Relaxed surfaces of Nb6LiMgScO11 (P21/m)

Miller indices refer to the conventional cell with roughly a = 10.5 Å, b = 6.1 Å, c = 7.6 Å, beta = 90.0°. A slab's termination, or an adsorbate's site, needn't be the most stable one. Unless it was free, the lattice is the bulk crystal's, which may come from another functional.

A (201) slab with C added as an adsorbate (1 C, 4 Li, 4 Mg, 24 Nb, 44 O and 4 Sc atoms), relaxed in RPBE with the first 51 atoms held:
81
Lattice="6.1336 0 0 0 18.6622 0 0 0 23.8355" pbc="T T F"
O 1.533 11.761 5.828
O 4.6 14.241 5.802
O 1.533 16.679 5.757
Nb 0.071 15.577 6.429
Nb 2.996 15.577 6.429
O 4.6 11.581 6.478
Nb 0.081 12.916 6.457
Nb 2.986 12.916 6.457
O 4.6 16.912 6.544
Li 1.533 10.039 7.517
Mg 4.6 18.021 8.199
O 3.28 6.263 8.363
O 5.92 6.263 8.363
Sc 4.6 7.872 8.446
O 3.191 9.48 8.366
O 6.01 9.48 8.366
Nb 1.533 14.247 8.386
O 0.147 0.372 8.536
O 2.92 0.372 8.536
O 0.023 12.652 8.489
O 3.044 12.652 8.489
O 0.113 15.889 8.463
O 2.954 15.889 8.463
Nb 4.6 11.053 8.592
Sc 1.533 17.449 8.641
O 3.086 3.456 8.659
O 6.114 3.456 8.659
Nb 1.533 2.015 8.765
Nb 4.6 4.789 8.784
Mg 1.533 6.294 9.332
Li 4.6 15.726 9.776
O 4.6 8.009 10.491
Nb 3.189 9.651 10.529
Nb 6.011 9.651 10.529
O 4.6 17.7 10.488
O 1.533 7.996 10.605
O 1.533 11.008 10.554
Nb 3.195 12.402 10.621
Nb 6.005 12.402 10.621
O 1.533 17.565 10.62
Nb 0.129 0.517 10.715
Nb 2.938 0.517 10.715
O 4.6 4.923 10.731
O 4.6 14.016 10.716
O 4.6 1.91 10.781
Nb 0.122 3.268 10.806
Nb 2.945 3.268 10.806
O 1.533 4.91 10.844
O 1.533 13.881 10.847
Li 1.533 15.855 11.56
Mg 4.6 6.625 12.004
Nb 1.534 8.13 12.548
Nb 4.6 10.896 12.572
O 0.028 9.466 12.678
O 3.039 9.466 12.678
Nb 1.533 1.864 12.761
O 3.214 12.527 12.774
O 5.986 12.527 12.774
Sc 4.6 14.134 12.772
O 3.185 15.767 12.841
O 6.015 15.766 12.841
O 3.079 0.257 12.851
O 6.121 0.257 12.851
O 0.136 3.46 12.944
O 2.931 3.46 12.944
Sc 1.533 5.052 12.895
Nb 4.6 17.367 12.904
O 0.213 6.666 12.972
O 2.854 6.666 12.972
Mg 1.533 13.459 13.246
Li 4.6 2.957 13.836
O 1.533 14.61 14.844
Nb 3.217 0.077 14.918
Nb 5.983 0.077 14.917
O 1.533 1.386 14.882
O 4.601 14.504 14.895
Nb 3.192 15.963 14.881
Nb 6.008 15.962 14.881
O 4.6 1.493 15.091
O 1.533 17.323 15.213
C 4.6 17.344 15.802

A (201) slab (4 Li, 4 Mg, 24 Nb, 44 O and 4 Sc atoms), relaxed in RPBE with the first 51 atoms held:
80
Lattice="6.1336 0 0 0 18.6622 0 0 0 23.8355" pbc="T T F"
O 1.533 11.761 5.828
O 4.6 14.241 5.802
O 1.533 16.679 5.757
Nb 0.071 15.577 6.429
Nb 2.996 15.577 6.429
O 4.6 11.581 6.478
Nb 0.081 12.916 6.457
Nb 2.986 12.916 6.457
O 4.6 16.912 6.544
Li 1.533 10.039 7.517
Mg 4.6 18.021 8.199
O 3.28 6.263 8.363
O 5.92 6.263 8.363
Sc 4.6 7.872 8.446
O 3.191 9.48 8.366
O 6.01 9.48 8.366
Nb 1.533 14.247 8.386
O 0.147 0.372 8.536
O 2.92 0.372 8.536
O 0.023 12.652 8.489
O 3.044 12.652 8.489
O 0.113 15.889 8.463
O 2.954 15.889 8.463
Nb 4.6 11.053 8.592
Sc 1.533 17.449 8.641
O 3.086 3.456 8.659
O 6.114 3.456 8.659
Nb 1.533 2.015 8.765
Nb 4.6 4.789 8.784
Mg 1.533 6.294 9.332
Li 4.6 15.726 9.776
O 4.6 8.009 10.491
Nb 3.189 9.651 10.529
Nb 6.011 9.651 10.529
O 4.6 17.7 10.488
O 1.533 7.996 10.605
O 1.533 11.008 10.554
Nb 3.195 12.402 10.621
Nb 6.005 12.402 10.621
O 1.533 17.565 10.62
Nb 0.129 0.517 10.715
Nb 2.938 0.517 10.715
O 4.6 4.923 10.731
O 4.6 14.016 10.716
O 4.6 1.91 10.781
Nb 0.122 3.268 10.806
Nb 2.945 3.268 10.806
O 1.533 4.91 10.844
O 1.533 13.881 10.847
Li 1.533 15.855 11.56
Mg 4.6 6.625 12.004
Nb 1.533 8.131 12.552
Nb 4.6 10.904 12.57
Nb 1.533 1.866 12.743
O 0.02 9.464 12.677
O 3.047 9.464 12.677
Sc 4.6 14.132 12.694
O 3.09 0.267 12.848
O 6.11 0.267 12.847
O 3.214 12.548 12.799
O 5.987 12.548 12.799
Sc 1.533 5.047 12.889
O 3.178 15.693 12.871
O 6.022 15.693 12.871
Nb 4.6 17.334 12.95
O 0.124 3.438 12.97
O 2.943 3.438 12.97
O 0.213 6.657 12.973
O 2.854 6.657 12.973
Mg 1.533 13.562 13.136
Li 4.6 2.883 13.814
O 1.533 14.664 14.796
Nb 3.147 0.002 14.88
Nb 6.053 0.002 14.88
O 1.533 1.333 14.856
Nb 3.138 16.003 14.904
Nb 6.063 16.002 14.904
O 4.6 1.151 15.518
O 1.533 17.339 15.535
O 4.6 14.896 15.569
